Relaxed surfaces of KTl2In3Te2Se4 (I4/mcm)

Miller indices refer to the conventional cell with roughly a = 8.2 Å, c = 21.0 Å. A slab's termination, or an adsorbate's site, needn't be the most stable one. Unless it was free, the lattice is the bulk crystal's, which may come from another functional.

A (110) slab (12 In, 4 K, 16 Se, 8 Te and 8 Tl atoms), relaxed in r2SCAN+rVV10:
48
Lattice="11.6273 0 0 -5.8136 10.5261 0 0 0 27.1873" pbc="T T F"
Tl -0.032 2.195 8.138
Tl 0.032 8.331 8.138
K 5.814 5.263 8.171
Te 2.907 0 8.507
Se 8.729 3.615 8.708
Se 2.898 6.911 8.708
Te 10.84 0.077 10.562
Te 0.787 10.449 10.562
In 2.952 1.784 10.67
In 8.636 1.852 10.651
Se 4.838 3.575 10.749
In -2.83 5.267 10.732
In 2.83 5.259 10.732
Se 6.789 6.951 10.749
In -2.952 8.742 10.67
In 2.991 8.674 10.651
Se 0.91 3.479 10.757
Se -0.91 7.047 10.757
Se 8.713 3.524 12.676
Se 2.915 7.002 12.676
Te 2.907 0 12.852
Tl -0.044 1.788 13.569
Tl 5.769 1.788 13.618
K 0 5.263 13.632
K 5.814 5.263 13.555
Tl 0.044 8.738 13.569
Tl 5.858 8.738 13.618
Te 8.72 0 14.336
Se 2.899 3.524 14.512
Se -2.899 7.002 14.512
Se 6.723 3.479 16.431
Se -0.976 3.575 16.438
Se 0.976 6.951 16.438
Se 4.904 7.047 16.431
In 8.766 1.784 16.517
In 2.823 1.852 16.537
In 2.983 5.267 16.455
In 8.644 5.259 16.455
In -2.823 8.674 16.537
In 2.862 8.742 16.517
Te 5.026 0.077 16.626
Te -5.026 10.449 16.626
Se 2.915 3.615 18.48
Se -2.915 6.911 18.48
Te 8.72 0 18.681
Tl 5.781 2.195 19.05
K 0 5.263 19.017
Tl 5.846 8.331 19.05

A (110) slab (12 In, 4 K, 16 Se, 8 Te and 8 Tl atoms), relaxed in r2SCAN+rVV10 with the first 24 atoms held:
48
Lattice="11.6273 0 0 -5.8136 10.5261 0 0 0 27.0355" pbc="T T F"
Te 0.769 0 11.456
Te 5.045 0 11.456
In 2.907 1.842 11.456
In 8.72 1.842 11.456
Se -0.921 3.554 11.456
Se 6.735 3.554 11.456
In -2.907 5.263 11.456
In 2.907 5.263 11.456
Se 0.921 6.972 11.456
Se 4.893 6.972 11.456
In -2.907 8.684 11.456
In 2.907 8.684 11.456
Se 2.907 3.554 13.442
Se -2.907 6.972 13.442
Te 8.72 0 13.594
Tl 0 1.823 14.363
Tl 5.814 1.823 14.363
K 0 5.263 14.363
K 5.814 5.263 14.363
Tl 0 8.703 14.363
Tl 5.814 8.703 14.363
Te 2.907 0 15.132
Se 8.72 3.554 15.284
Se 2.907 6.972 15.284
Te 2.907 0 7.46
Tl 0.456 1.693 8.567
Tl 5.358 1.693 8.567
Tl -0.456 8.833 8.567
Tl 6.27 8.833 8.567
K 0 5.263 8.886
K 5.814 5.263 8.886
Te 8.72 0 9.259
Se 2.907 3.605 9.421
Se -2.907 6.921 9.421
In 2.907 2.215 16.761
In -2.907 8.312 16.761
Te 6.545 0 17.163
Te 10.896 0 17.163
Se 0.894 3.625 17.196
Se 4.92 3.625 17.196
Se -0.894 6.901 17.196
Se 6.707 6.901 17.196
In 8.72 1.807 17.314
In 2.907 8.719 17.314
In 8.72 5.133 17.416
In 2.907 5.393 17.416
Se 8.72 3.439 19.274
Se 2.907 7.087 19.274

A (100) slab (18 In, 6 K, 24 Se, 12 Te and 12 Tl atoms), relaxed in r2SCAN+rVV10:
72
Lattice="8.2217 0 0 0 21.0522 0 0 0 26.8049" pbc="T T F"
Te 2.649 0 7.67
Te 5.573 10.526 7.67
Se 5.592 3.582 7.961
Se 2.63 6.944 7.961
Se 2.63 14.109 7.961
Se 5.592 17.47 7.961
In 4.116 1.837 9.188
In 4.105 8.689 9.188
In 4.105 12.364 9.188
In 4.116 19.215 9.188
In 4.111 5.263 9.271
In 4.111 15.789 9.271
Tl 0.004 1.786 9.424
K 0 5.263 9.379
Tl 8.217 8.74 9.424
Tl 8.217 12.313 9.424
K 0 15.789 9.379
Tl 0.004 19.266 9.424
Se 2.694 3.514 10.665
Se 5.528 7.012 10.665
Se 5.528 14.04 10.665
Se 2.694 17.538 10.665
Te 5.627 0 10.759
Te 2.595 10.526 10.759
Te 1.522 0 11.893
Te 6.699 10.526 11.893
Se 6.819 3.545 12
Se 1.403 6.981 12
Se 1.403 14.071 12
Se 6.819 17.507 12
In 0 1.84 13.402
Tl 4.111 1.831 13.402
In 0 5.263 13.402
K 4.111 5.263 13.402
In 0 8.686 13.402
Tl 4.111 8.695 13.402
In 0 12.366 13.402
Tl 4.111 12.357 13.402
In 0 15.789 13.402
K 4.111 15.789 13.402
In 0 19.212 13.402
Tl 4.111 19.222 13.402
Se 1.403 3.545 14.805
Se 6.819 6.981 14.805
Se 6.819 14.071 14.805
Se 1.403 17.507 14.805
Te 6.699 0 14.911
Te 1.522 10.526 14.911
Te 2.595 0 16.046
Te 5.627 10.526 16.046
Se 5.528 3.514 16.14
Se 2.694 7.012 16.14
Se 2.694 14.04 16.14
Se 5.528 17.538 16.14
Tl 8.217 1.786 17.381
K 0 5.263 17.426
Tl 0.004 8.74 17.381
Tl 0.004 12.313 17.381
K 0 15.789 17.426
Tl 8.217 19.266 17.381
In 4.111 5.263 17.533
In 4.111 15.789 17.533
In 4.105 1.837 17.617
In 4.116 8.689 17.617
In 4.116 12.364 17.617
In 4.105 19.215 17.617
Se 2.63 3.582 18.844
Se 5.592 6.944 18.844
Se 5.592 14.109 18.844
Se 2.63 17.47 18.844
Te 5.573 0 19.134
Te 2.649 10.526 19.134

A (101) slab (12 In, 4 K, 16 Se, 8 Te and 8 Tl atoms), relaxed in r2SCAN+rVV10:
48
Lattice="8.2217 0 0 -4.1109 11.3004 0 0 0 30.9072" pbc="T T F"
Se 5.561 3.893 7.903
Tl -0.112 1.213 8.465
Te 1.451 10.651 8.889
Se 2.628 7.044 9.034
In 4.649 1.834 9.102
In 4.063 5.005 9.717
K 0.004 4.778 9.766
Te -2.543 10.354 10.188
Se 2.725 2.85 10.478
In 4.084 8.144 10.887
Tl 0.177 8.154 10.936
Se 6.851 2.285 11.587
Se 5.522 6.071 11.625
Tl 4.156 0.13 12.32
In 0.057 0.187 12.272
Se 1.408 5.506 12.86
Te 2.613 9.264 13.04
In 0.014 3.401 13.549
K 4.127 3.401 13.528
Te -1.503 8.87 14.043
Se 1.4 1.294 14.229
Tl 4.118 6.623 14.73
In -0.001 6.598 14.775
Se 5.524 0.829 15.454
Se -1.413 4.489 15.453
In 0.001 10.02 16.132
Tl 4.104 9.996 16.177
Se 2.711 4.024 16.678
Te 1.503 7.749 16.864
K -0.016 1.918 17.379
In 4.097 1.918 17.358
Te -2.613 7.354 17.867
Se -1.408 11.113 18.047
In 4.054 5.131 18.635
Tl -0.045 5.188 18.587
Se 5.481 3.033 19.32
Se 2.7 10.548 19.282
Tl -0.177 8.465 19.971
In 4.138 8.475 20.02
Se 1.386 2.468 20.429
Te 2.543 6.265 20.719
K 4.107 0.541 21.141
In 0.048 0.314 21.19
In -0.538 3.484 21.805
Se -2.628 9.575 21.874
Te -1.451 5.968 22.018
Tl 4.223 4.106 22.443
Se 6.771 1.426 23.004
